Relaxed structures from a DFT study of interstitial B in SiC (P63mc)

They can include metastable forms and reference structures, such as a clean host or a free molecule. Learned potentials proposed many of the starting structures, and made any amorphous part.

A periodic cell (BC200Si200, charge +3), relaxed in HSE06:
401
Lattice="15.3638 0 0 -7.6819 13.3055 0 0 0 20.1123" pbc="T T T"
C -0.001 0.003 1.913
C 6.146 0 1.884
C 9.217 0 1.884
C -1.534 2.66 1.913
C 1.533 2.66 1.913
C 4.611 2.662 1.882
C 7.681 2.662 1.883
C 10.751 2.662 1.882
C -0.001 5.327 1.882
C 3.074 5.325 1.882
C 6.146 5.323 1.883
C 9.217 5.323 1.883
C 12.288 5.325 1.882
C -4.611 7.983 1.883
C -1.538 7.985 1.884
C 1.536 7.985 1.884
C 4.609 7.983 1.883
C 7.681 7.983 1.883
C -3.073 10.644 1.884
C -0.001 10.645 1.883
C 3.071 10.644 1.884
C 6.144 10.642 1.882
C 9.218 10.642 1.882
C -4.606 13.303 1.882
C 4.604 13.303 1.882
Si -0.001 1.774 2.476
Si 3.09 1.767 2.492
Si 6.15 1.773 2.506
Si 9.213 1.773 2.506
Si 12.272 1.767 2.492
Si 4.613 4.438 2.504
Si 7.681 4.436 2.507
Si 10.75 4.438 2.504
Si -1.54 4.455 2.492
Si 1.538 4.455 2.492
Si -3.074 7.102 2.506
Si -0.001 7.106 2.506
Si 3.073 7.102 2.506
Si 6.145 7.096 2.507
Si 9.217 7.096 2.507
Si -4.606 9.754 2.506
Si -1.535 9.759 2.508
Si 1.534 9.759 2.508
Si 4.605 9.754 2.506
Si 7.681 9.753 2.504
Si -6.131 12.407 2.492
Si -3.065 12.414 2.506
Si -0.001 12.417 2.508
Si 3.064 12.414 2.506
Si 6.129 12.407 2.492
C 3.092 1.764 4.395
C 6.148 1.772 4.403
C 9.214 1.772 4.403
C 12.271 1.764 4.395
C 4.609 4.435 4.402
C 7.681 4.435 4.403
C 10.754 4.435 4.402
C -1.538 4.457 4.395
C 1.537 4.457 4.395
C -3.073 7.101 4.403
C -0.001 7.1 4.404
C 3.072 7.101 4.403
C 6.144 7.097 4.403
C 9.218 7.097 4.403
C -4.606 9.755 4.403
C -1.536 9.758 4.403
C 1.535 9.758 4.403
C 4.605 9.755 4.403
C 7.681 9.757 4.402
C -6.128 12.407 4.395
C -3.071 12.417 4.404
C -0.001 12.417 4.403
C 3.069 12.417 4.404
C 6.127 12.407 4.395
C -0.001 1.774 4.552
Si 1.624 2.712 4.94
Si 13.738 2.712 4.94
Si 7.681 13.204 4.94
Si 4.63 2.666 5.017
Si 7.681 2.664 5.023
Si 10.732 2.666 5.017
Si -0.001 5.342 5.02
Si 3.088 5.339 5.017
Si 6.149 5.325 5.021
Si 9.213 5.325 5.021
Si 12.275 5.339 5.017
Si -1.538 7.989 5.024
Si 1.537 7.989 5.024
Si 4.611 7.982 5.023
Si 7.681 7.978 5.021
Si 10.752 7.982 5.023
Si -3.069 10.64 5.024
Si -0.001 10.645 5.025
Si 3.068 10.64 5.024
Si 6.138 10.623 5.017
Si 9.224 10.623 5.017
Si -4.593 13.296 5.02
Si -1.531 13.304 5.024
Si 1.53 13.304 5.024
Si 4.591 13.296 5.02
B -0.001 1.774 6.286
C 6.148 -0.001 6.911
C 9.214 -0.001 6.911
C -0.001 0.138 6.861
C -1.418 2.593 6.861
C 1.417 2.593 6.861
C 4.589 2.653 6.905
C 7.681 2.66 6.91
C 10.774 2.653 6.905
C -3.056 5.309 6.905
C -0.001 5.343 6.909
C 3.055 5.309 6.905
C 6.143 5.321 6.909
C 9.22 5.321 6.909
C -4.608 7.984 6.91
C -1.537 7.987 6.911
C 1.536 7.987 6.911
C 4.607 7.984 6.91
C 7.681 7.986 6.909
C -3.07 10.643 6.911
C -0.001 10.645 6.911
C 3.069 10.643 6.911
C -6.149 10.666 6.905
C 6.148 10.666 6.905
C -4.592 13.295 6.909
C 4.59 13.295 6.909
Si 7.681 0.886 7.546
Si 3.092 3.56 7.548
Si 6.147 3.553 7.545
Si 9.216 3.553 7.545
Si 12.27 3.56 7.548
Si 4.614 6.209 7.545
Si 7.681 6.209 7.543
Si 10.749 6.209 7.545
Si -3.073 8.871 7.546
Si -0.001 8.875 7.546
Si 3.071 8.871 7.546
Si 6.148 8.867 7.545
Si 9.214 8.867 7.545
Si -1.533 11.529 7.546
Si 1.531 11.529 7.546
Si 7.681 11.508 7.548
Si 1.626 0.835 7.619
Si 13.737 0.835 7.619
Si 4.63 0.881 7.551
Si 10.733 0.881 7.551
Si -0.001 3.652 7.619
Si -1.542 6.231 7.551
Si 1.541 6.231 7.551
Si -4.594 11.516 7.551
Si 4.593 11.516 7.551
C 4.61 0.885 9.435
C 7.681 0.887 9.433
C 10.753 0.885 9.435
C 3.058 3.54 9.418
C 6.142 3.547 9.431
C 9.221 3.547 9.431
C 12.305 3.54 9.418
C -1.535 6.212 9.435
C 1.534 6.212 9.435
C 4.606 6.207 9.431
C 7.681 6.209 9.431
C 10.756 6.207 9.431
C -3.073 8.871 9.433
C -0.001 8.871 9.434
C 3.072 8.871 9.433
C 6.146 8.874 9.431
C 9.217 8.874 9.431
C -4.607 11.532 9.435
C -1.536 11.531 9.434
C 1.535 11.531 9.434
C 4.606 11.532 9.435
C 7.681 11.548 9.418
C 1.54 0.885 9.457
C 13.823 0.885 9.457
C -0.001 3.553 9.457
Si 1.541 2.664 10.082
Si 4.614 2.656 10.06
Si 7.681 2.66 10.059
Si 10.749 2.656 10.06
Si 13.821 2.664 10.082
Si -3.072 5.329 10.06
Si -0.001 5.346 10.081
Si 3.07 5.329 10.06
Si 6.146 5.323 10.06
Si 9.217 5.323 10.06
Si -4.608 7.984 10.059
Si -1.536 7.991 10.063
Si 1.535 7.991 10.063
Si 4.607 7.984 10.059
Si 7.681 7.983 10.06
Si -6.139 10.643 10.06
Si -3.067 10.641 10.063
Si -0.001 10.645 10.062
Si 3.066 10.641 10.063
Si 6.138 10.643 10.06
Si -4.589 13.294 10.081
Si -1.531 13.302 10.063
Si 1.53 13.302 10.063
Si 4.588 13.294 10.081
Si 7.681 13.299 10.082
C -0.001 0 11.948
C 6.145 0 11.943
C 9.218 0 11.943
C -1.537 2.661 11.948
C 1.536 2.661 11.948
C 4.605 2.662 11.938
C 7.681 2.662 11.939
C 10.757 2.662 11.938
C 3.071 5.319 11.938
C 6.145 5.322 11.939
C 9.218 5.322 11.939
C 12.291 5.319 11.938
C -4.61 7.983 11.939
C -1.537 7.983 11.943
C 1.536 7.983 11.943
C 4.609 7.983 11.939
C 7.681 7.984 11.939
C -3.073 10.645 11.943
C -0.001 10.645 11.943
C 3.072 10.645 11.943
C 6.147 10.647 11.938
C 9.215 10.647 11.938
C 3.074 -0.001 11.95
C 12.289 -0.001 11.95
C -0.001 5.324 11.95
Si -0.001 1.774 12.583
Si 3.076 1.774 12.581
Si 6.146 1.774 12.573
Si 9.216 1.774 12.573
Si 12.286 1.774 12.581
Si -1.539 4.439 12.581
Si 1.538 4.439 12.581
Si 4.61 4.436 12.573
Si 7.681 4.436 12.573
Si 10.752 4.436 12.573
Si -3.074 7.097 12.573
Si -0.001 7.102 12.58
Si 3.073 7.097 12.573
Si 6.145 7.096 12.573
Si 9.217 7.096 12.573
Si -4.609 9.757 12.573
Si -1.536 9.758 12.576
Si 1.535 9.758 12.576
Si 4.608 9.757 12.573
Si 7.681 9.755 12.573
Si -6.144 12.415 12.581
Si -3.069 12.416 12.58
Si -0.001 12.418 12.576
Si 3.067 12.416 12.58
Si 6.143 12.415 12.581
C -0.001 1.774 14.467
C 3.072 1.775 14.466
C 6.144 1.775 14.461
C 9.219 1.775 14.461
C 12.291 1.775 14.466
C -1.537 4.435 14.466
C 1.536 4.435 14.466
C 4.608 4.435 14.461
C 7.681 4.436 14.46
C 10.754 4.435 14.461
C -3.074 7.095 14.461
C -0.001 7.097 14.465
C 3.072 7.095 14.461
C 6.145 7.096 14.46
C 9.217 7.096 14.46
C -4.611 9.758 14.461
C -1.537 9.757 14.463
C 1.536 9.757 14.463
C 4.61 9.758 14.461
C 7.681 9.758 14.461
C -6.147 12.419 14.466
C -3.073 12.419 14.465
C -0.001 12.419 14.463
C 3.072 12.419 14.465
C 6.145 12.419 14.466
Si -0.001 -0.001 15.089
Si 3.073 0 15.087
Si 6.146 0.001 15.085
Si 9.217 0.001 15.085
Si 12.29 0 15.087
Si -1.538 2.662 15.089
Si 1.537 2.662 15.089
Si 4.61 2.663 15.086
Si 7.681 2.662 15.083
Si 10.753 2.663 15.086
Si -0.001 5.323 15.087
Si 3.074 5.323 15.086
Si 6.146 5.323 15.083
Si 9.217 5.323 15.083
Si 12.289 5.323 15.086
Si -1.538 7.984 15.085
Si 1.537 7.984 15.085
Si 4.609 7.983 15.083
Si 7.681 7.983 15.083
Si 10.753 7.983 15.083
Si -3.073 10.644 15.085
Si -0.001 10.645 15.085
Si 3.072 10.644 15.085
Si 6.145 10.643 15.086
Si 9.217 10.643 15.086
C -0.001 0.001 16.975
C 3.072 0.001 16.973
C 6.145 0.001 16.97
C 9.218 0.001 16.97
C 12.291 0.001 16.973
C -1.537 2.661 16.975
C 1.535 2.661 16.975
C 4.608 2.662 16.972
C 7.681 2.661 16.968
C 10.755 2.662 16.972
C -3.074 5.322 16.972
C -0.001 5.322 16.973
C 3.072 5.322 16.972
C 6.145 5.322 16.968
C 9.218 5.322 16.968
C -4.61 7.984 16.968
C -1.537 7.983 16.97
C 1.536 7.983 16.97
C 4.609 7.984 16.968
C 7.681 7.983 16.968
C -6.147 10.645 16.972
C -3.074 10.644 16.97
C -0.001 10.645 16.97
C 3.072 10.644 16.97
C 6.146 10.645 16.972
Si 1.536 0.887 17.598
Si 4.61 0.887 17.595
Si 7.681 0.888 17.595
Si 10.752 0.887 17.595
Si 13.826 0.887 17.598
Si -0.001 3.549 17.598
Si 3.072 3.548 17.598
Si 6.146 3.549 17.595
Si 9.217 3.549 17.595
Si 12.29 3.548 17.598
Si -1.538 6.211 17.595
Si 1.537 6.211 17.595
Si 4.61 6.21 17.595
Si 7.681 6.209 17.594
Si 10.753 6.21 17.595
Si -3.074 8.87 17.595
Si -0.001 8.871 17.595
Si 3.072 8.87 17.595
Si 6.145 8.869 17.595
Si 9.217 8.869 17.595
Si -4.609 11.53 17.595
Si -1.537 11.531 17.595
Si 1.535 11.531 17.595
Si 4.608 11.53 17.595
Si 7.681 11.532 17.598
C 1.536 0.887 19.498
C 4.609 0.887 19.49
C 7.681 0.888 19.489
C 10.753 0.887 19.49
C 13.827 0.887 19.498
C -0.001 3.548 19.498
C 3.07 3.547 19.498
C 6.145 3.549 19.488
C 9.217 3.549 19.488
C 12.293 3.547 19.498
C -1.538 6.21 19.49
C 1.536 6.21 19.49
C 4.609 6.209 19.488
C 7.681 6.209 19.488
C 10.753 6.209 19.488
C -3.074 8.87 19.489
C -0.001 8.871 19.489
C 3.072 8.87 19.489
C 6.145 8.87 19.488
C 9.217 8.87 19.488
C -4.609 11.531 19.49
C -1.537 11.532 19.489
C 1.536 11.532 19.489
C 4.608 11.531 19.49
C 7.681 11.534 19.498
Si -0.001 0.002 20.104
Si 6.147 -0.001 20.105
Si 9.216 -0.001 20.105
Si -1.536 2.66 20.104
Si 1.534 2.66 20.104
Si 4.613 2.661 20.103
Si 7.681 2.661 20.104
Si 10.75 2.661 20.103
Si -3.075 5.326 20.103
Si -0.001 5.329 20.1
Si 3.074 5.326 20.103
Si 6.146 5.323 20.104
Si 9.217 5.323 20.104
Si -4.61 7.984 20.104
Si -1.537 7.986 20.105
Si 1.536 7.986 20.105
Si 4.608 7.984 20.104
Si 7.681 7.982 20.104
Si -6.144 10.641 20.103
Si -3.071 10.643 20.105
Si -0.001 10.645 20.106
Si 3.07 10.643 20.105
Si 6.143 10.641 20.103
Si -4.604 13.303 20.1
Si 4.603 13.303 20.1

A periodic cell (BC200Si200, charge +2, net moment 1 μB), relaxed in HSE06:
401
Lattice="15.3638 0 0 -7.6819 13.3055 0 0 0 20.1123" pbc="T T T"
C -0.002 0.003 1.882
C 3.073 0.003 1.882
C 6.143 -0.001 1.887
C 9.218 0 1.886
C 12.293 -0.001 1.887
C -1.537 2.661 1.883
C 1.536 2.662 1.884
C 4.609 2.661 1.883
C 7.681 2.664 1.887
C 10.754 2.664 1.887
C -3.071 5.32 1.882
C 0 5.322 1.884
C 3.072 5.322 1.884
C 6.143 5.32 1.882
C 9.218 5.325 1.88
C -4.594 7.975 1.859
C -1.534 7.983 1.882
C 1.536 7.984 1.883
C 4.605 7.983 1.882
C 7.666 7.975 1.859
C -3.075 10.644 1.88
C -0.003 10.643 1.887
C 3.074 10.643 1.887
C 6.147 10.644 1.88
C -6.146 10.663 1.859
Si 9.218 7.111 2.441
Si -4.622 9.75 2.441
Si 7.694 9.75 2.441
Si -0.001 1.779 2.508
Si 3.073 1.779 2.508
Si 6.144 1.775 2.509
Si 9.218 1.775 2.51
Si 12.292 1.775 2.509
Si -1.533 4.433 2.508
Si 1.536 4.436 2.51
Si 4.605 4.433 2.508
Si 7.68 4.438 2.502
Si 10.755 4.438 2.502
Si -3.062 7.09 2.491
Si 0.004 7.095 2.508
Si 3.068 7.095 2.508
Si 6.133 7.09 2.491
Si -1.539 9.755 2.502
Si 1.536 9.756 2.509
Si 4.61 9.755 2.503
Si -6.146 12.432 2.491
Si -3.076 12.418 2.502
Si -0.001 12.419 2.51
Si 3.073 12.419 2.51
Si 6.148 12.418 2.503
B 9.218 8.871 4.15
C -0.002 1.779 4.404
C 3.074 1.779 4.404
C 6.144 1.775 4.405
C 9.218 1.778 4.404
C 12.292 1.775 4.405
C -1.533 4.432 4.404
C 1.536 4.436 4.404
C 4.605 4.432 4.404
C 7.689 4.462 4.403
C 10.747 4.462 4.403
C -3.043 7.079 4.396
C 0.004 7.095 4.404
C 3.067 7.095 4.404
C 6.115 7.079 4.397
C 9.218 7.224 4.382
C -4.72 9.694 4.382
C 7.792 9.694 4.382
C -1.564 9.751 4.403
C 1.536 9.756 4.405
C 4.635 9.751 4.403
C -3.093 12.399 4.403
C -0.003 12.417 4.404
C 3.075 12.417 4.404
C 6.165 12.399 4.403
C -6.146 12.454 4.397
Si -0.01 0.024 5.034
Si 3.082 0.024 5.034
Si 9.218 0 5.027
Si -1.537 2.662 5.03
Si 1.536 2.666 5.029
Si 4.608 2.662 5.03
Si 7.685 2.662 5.028
Si 10.75 2.662 5.028
Si -3.058 5.303 5.034
Si 0.003 5.321 5.029
Si 3.069 5.321 5.029
Si 6.13 5.303 5.034
Si 9.218 5.317 5.048
Si -1.512 7.98 5.034
Si 1.536 7.984 5.03
Si 4.584 7.98 5.034
Si -3.068 10.648 5.048
Si -0.003 10.648 5.028
Si 3.075 10.648 5.028
Si 6.14 10.648 5.048
Si -1.535 13.302 5.028
Si 4.607 13.302 5.028
Si -4.488 7.913 5.122
Si 7.56 7.913 5.123
Si -6.146 10.785 5.122
C 0 0.003 6.916
C 3.072 0.003 6.916
C 6.142 -0.001 6.911
C 9.218 0 6.91
C 12.294 -0.001 6.911
C -1.536 2.662 6.913
C 1.536 2.662 6.913
C 4.608 2.662 6.913
C 7.681 2.665 6.911
C 10.755 2.665 6.911
C -3.071 5.322 6.916
C 0 5.322 6.913
C 3.072 5.322 6.913
C 6.143 5.322 6.916
C 9.218 5.338 6.916
C -4.601 7.978 6.947
C -1.535 7.982 6.916
C 1.536 7.983 6.913
C 4.607 7.982 6.916
C 7.672 7.978 6.947
C -3.087 10.637 6.916
C -0.003 10.643 6.911
C 3.075 10.643 6.911
C 6.158 10.637 6.916
C -6.146 10.655 6.947
Si 4.611 0.892 7.549
Si 7.682 0.887 7.543
Si 10.753 0.887 7.543
Si 13.824 0.892 7.549
Si 0 3.549 7.547
Si 3.071 3.549 7.547
Si 6.142 3.544 7.549
Si 9.218 3.542 7.546
Si 12.293 3.544 7.549
Si 1.536 6.209 7.547
Si 0.005 8.871 7.549
Si 3.067 8.871 7.549
Si -1.532 11.535 7.546
Si 1.536 11.533 7.543
Si 4.603 11.535 7.546
Si 1.536 0.895 7.551
Si -1.53 6.206 7.551
Si 4.602 6.206 7.551
Si 7.672 6.191 7.572
Si 10.764 6.192 7.572
Si -3.053 8.871 7.572
Si 6.124 8.871 7.572
Si 9.218 8.871 7.563
Si -4.599 11.549 7.572
Si 7.67 11.549 7.572
C 1.536 0.888 9.437
C 4.608 0.888 9.436
C 7.681 0.888 9.432
C 10.754 0.888 9.432
C 13.827 0.888 9.436
C 0 3.549 9.435
C 3.072 3.549 9.435
C 6.145 3.548 9.436
C 12.291 3.548 9.436
C 9.218 3.551 9.432
C -1.537 6.21 9.437
C 1.536 6.21 9.435
C 4.608 6.209 9.437
C 7.681 6.207 9.446
C 10.755 6.207 9.446
C -3.071 8.871 9.446
C 0 8.87 9.436
C 3.072 8.87 9.436
C 6.143 8.871 9.446
C 9.218 8.871 9.438
C -4.608 11.533 9.446
C -1.539 11.531 9.432
C 1.536 11.531 9.432
C 4.61 11.531 9.432
C 7.68 11.533 9.446
Si -0.001 0.007 10.066
Si 3.073 0.007 10.066
Si 6.145 0.002 10.059
Si 9.218 0 10.057
Si 12.29 0.002 10.059
Si -1.536 2.662 10.061
Si 1.536 2.664 10.061
Si 4.607 2.662 10.061
Si 7.68 2.66 10.059
Si 10.755 2.66 10.059
Si -3.068 5.319 10.066
Si 0.001 5.322 10.061
Si 3.07 5.322 10.061
Si 6.14 5.319 10.066
Si 9.218 5.318 10.069
Si -4.607 7.982 10.069
Si -1.531 7.981 10.066
Si 1.536 7.982 10.061
Si 4.603 7.981 10.066
Si 7.679 7.982 10.069
Si -6.146 10.648 10.069
Si -3.069 10.647 10.069
Si 0.001 10.645 10.059
Si 3.071 10.645 10.059
Si 6.141 10.647 10.069
C -0.001 0.002 11.945
C 3.072 0.002 11.945
C 6.145 0 11.941
C 9.218 0 11.94
C 12.29 0 11.941
C -1.537 2.662 11.943
C 1.536 2.662 11.943
C 4.609 2.662 11.943
C 7.682 2.661 11.941
C 10.754 2.661 11.941
C -3.072 5.322 11.945
C 0 5.322 11.943
C 3.072 5.322 11.943
C 6.144 5.322 11.945
C 9.218 5.321 11.947
C -4.61 7.984 11.946
C -1.536 7.983 11.945
C 1.536 7.984 11.943
C 4.608 7.983 11.945
C 7.681 7.984 11.946
C -6.146 10.645 11.946
C -3.072 10.645 11.947
C 0 10.645 11.941
C 3.072 10.645 11.941
C 6.144 10.645 11.947
Si 0 1.776 12.574
Si 3.072 1.776 12.574
Si 6.145 1.774 12.572
Si 9.218 1.774 12.572
Si 12.29 1.774 12.572
Si -1.535 4.435 12.574
Si 1.536 4.436 12.573
Si 4.607 4.435 12.574
Si 7.68 4.433 12.574
Si 10.755 4.433 12.574
Si -3.071 7.096 12.575
Si 0.001 7.096 12.574
Si 3.071 7.096 12.574
Si 6.143 7.096 12.575
Si 9.218 7.095 12.576
Si -4.609 9.758 12.576
Si -1.535 9.758 12.574
Si 1.536 9.758 12.572
Si 4.606 9.758 12.574
Si 7.68 9.758 12.576
Si -6.146 12.421 12.575
Si -3.072 12.421 12.574
Si 0 12.419 12.572
Si 3.072 12.419 12.572
Si 6.144 12.421 12.574
C 0 1.775 14.463
C 3.072 1.775 14.463
C 6.145 1.774 14.462
C 9.218 1.774 14.462
C 12.29 1.774 14.462
C -1.536 4.435 14.463
C 1.536 4.436 14.463
C 4.608 4.435 14.463
C 7.681 4.435 14.463
C 10.755 4.435 14.463
C -3.073 7.096 14.463
C 0 7.096 14.463
C 3.071 7.096 14.463
C 6.144 7.096 14.463
C 9.218 7.096 14.463
C -4.609 9.758 14.463
C -1.536 9.758 14.463
C 1.536 9.758 14.462
C 4.607 9.758 14.463
C 7.681 9.758 14.463
C -6.146 12.42 14.463
C -3.073 12.42 14.463
C 0 12.419 14.462
C 3.072 12.419 14.462
C 6.144 12.42 14.463
Si -0.001 0.002 15.082
Si 3.073 0.002 15.082
Si 6.146 0.001 15.083
Si 9.218 0 15.084
Si 12.29 0.001 15.083
Si -1.537 2.661 15.083
Si 1.536 2.662 15.083
Si 4.609 2.661 15.083
Si 7.681 2.66 15.083
Si 10.754 2.66 15.083
Si -3.072 5.321 15.082
Si 0 5.322 15.083
Si 3.072 5.322 15.083
Si 6.144 5.321 15.082
Si 9.218 5.321 15.081
Si -4.609 7.983 15.081
Si -1.535 7.983 15.082
Si 1.536 7.984 15.083
Si 4.607 7.983 15.082
Si 7.681 7.983 15.081
Si -6.146 10.646 15.081
Si -3.072 10.646 15.081
Si 0 10.645 15.083
Si 3.071 10.645 15.083
Si 6.143 10.646 15.081
C -0.001 0.002 16.968
C 3.073 0.002 16.968
C 6.146 0.001 16.97
C 9.218 0 16.971
C 12.29 0.001 16.97
C -1.537 2.662 16.969
C 1.536 2.662 16.97
C 4.609 2.662 16.97
C 7.681 2.661 16.97
C 10.754 2.661 16.97
C -3.072 5.322 16.968
C 0 5.322 16.97
C 3.072 5.322 16.97
C 6.144 5.322 16.968
C 9.218 5.321 16.966
C -4.609 7.983 16.967
C -1.535 7.983 16.968
C 1.536 7.984 16.97
C 4.607 7.983 16.968
C 7.68 7.983 16.967
C -6.146 10.646 16.967
C -3.072 10.646 16.966
C 0 10.645 16.97
C 3.072 10.645 16.97
C 6.144 10.646 16.966
Si 1.536 0.889 17.593
Si 4.609 0.888 17.594
Si 7.682 0.887 17.597
Si 10.754 0.887 17.597
Si 13.826 0.888 17.594
Si 0 3.549 17.595
Si 3.072 3.549 17.595
Si 6.145 3.548 17.594
Si 9.218 3.547 17.593
Si 12.291 3.548 17.594
Si -1.536 6.209 17.593
Si 1.536 6.21 17.595
Si 4.608 6.209 17.593
Si 7.681 6.207 17.588
Si 10.755 6.207 17.588
Si -3.07 8.871 17.588
Si 0 8.871 17.594
Si 3.071 8.871 17.594
Si 6.142 8.871 17.588
Si 9.218 8.871 17.587
Si -4.608 11.534 17.588
Si -1.535 11.533 17.594
Si 1.536 11.532 17.597
Si 4.607 11.533 17.594
Si 7.679 11.534 17.588
C 1.536 0.888 19.488
C 4.609 0.888 19.489
C 7.681 0.888 19.492
C 10.754 0.888 19.492
C 13.826 0.888 19.489
C -0.001 3.549 19.489
C 3.072 3.549 19.489
C 6.145 3.548 19.489
C 9.218 3.547 19.489
C 12.291 3.548 19.489
C -1.536 6.209 19.488
C 1.536 6.21 19.489
C 4.608 6.209 19.488
C 7.68 6.205 19.481
C 10.755 6.205 19.481
C -3.069 8.872 19.481
C 0 8.871 19.489
C 3.071 8.871 19.489
C 6.141 8.872 19.481
C 9.218 8.871 19.483
C -4.607 11.535 19.481
C -1.536 11.533 19.489
C 1.536 11.532 19.492
C 4.607 11.533 19.489
C 7.678 11.535 19.481
Si -0.002 0.004 20.101
Si 3.073 0.004 20.101
Si 6.145 0.001 20.107
Si 9.218 0 20.109
Si 12.291 0.001 20.107
Si -1.536 2.662 20.106
Si 1.536 2.663 20.106
Si 4.608 2.662 20.106
Si 7.681 2.661 20.107
Si 10.755 2.661 20.107
Si -3.071 5.32 20.101
Si 0.001 5.322 20.106
Si 3.071 5.322 20.106
Si 6.143 5.32 20.101
Si 9.218 5.32 20.094
Si -4.602 7.979 20.078
Si -1.533 7.983 20.101
Si 1.536 7.983 20.106
Si 4.605 7.983 20.101
Si 7.674 7.979 20.078
Si -3.071 10.646 20.094
Si 0 10.644 20.107
Si 3.072 10.644 20.107
Si 6.143 10.646 20.094
Si -6.146 10.653 20.078
